Relaxed crystal structures

CrOsO4 (I41md), relaxed in r2SCAN+U:
{"group": "I4_1md", "cell": {"a": 6.433, "c": 6.043}, "sites": [["Cr", "4a", 0, 0, 0], ["Os", "4a", 0, 0, 0.5079], ["O", "8b", 0, 0.3039, -0.0021], ["O", "8b", 0, 0.3047, 0.5069]]}

Cr2OsO6 (P42/mnm), relaxed in r2SCAN+U:
{"group": "P4_2/mnm", "cell": {"a": 4.533, "c": 8.923}, "sites": [["Os", "2a", 0, 0, 0], ["Cr", "4e", 0, 0, 0.335], ["O", "4f", 0.299, 0.299, 0], ["O", "8j", 0.3044, 0.3044, 0.337]]}

CrAsO4 (P-421m), relaxed in r2SCAN+U:
{"group": "P-42_1m", "cell": {"a": 4.429, "c": 5.835}, "sites": [["Cr", "2c", 0, 0.5, 0.1249], ["As", "2c", 0, 0.5, 0.6261], ["O", "4e", 0.3125, 0.8125, 0.1426], ["O", "4e", 0.3044, 0.8044, 0.6106]]}

Mn2CrO6 (P42/mnm), relaxed in r2SCAN+U:
{"group": "P4_2/mnm", "cell": {"a": 4.392, "c": 8.676}, "sites": [["Cr", "2a", 0, 0, 0], ["Mn", "4e", 0, 0, 0.3322], ["O", "4f", 0.3036, 0.3036, 0], ["O", "8j", 0.3032, 0.3032, 0.3325]]}

CrTa2O6 (P21/c), relaxed in r2SCAN+U:
{"group": "P2_1/n", "cell": {"a": 4.747, "b": 4.752, "c": 9.277, "beta": 91.3}, "sites": [["Cr", "2a", 0, 0, 0], ["Ta", "4e", 0.0005, 0.0162, 0.3327], ["O", "4e", 0.3115, 0.3106, 0.0009], ["O", "4e", 0.3001, 0.3133, 0.3263], ["O", "4e", 0.7075, 0.7256, 0.3159]]}
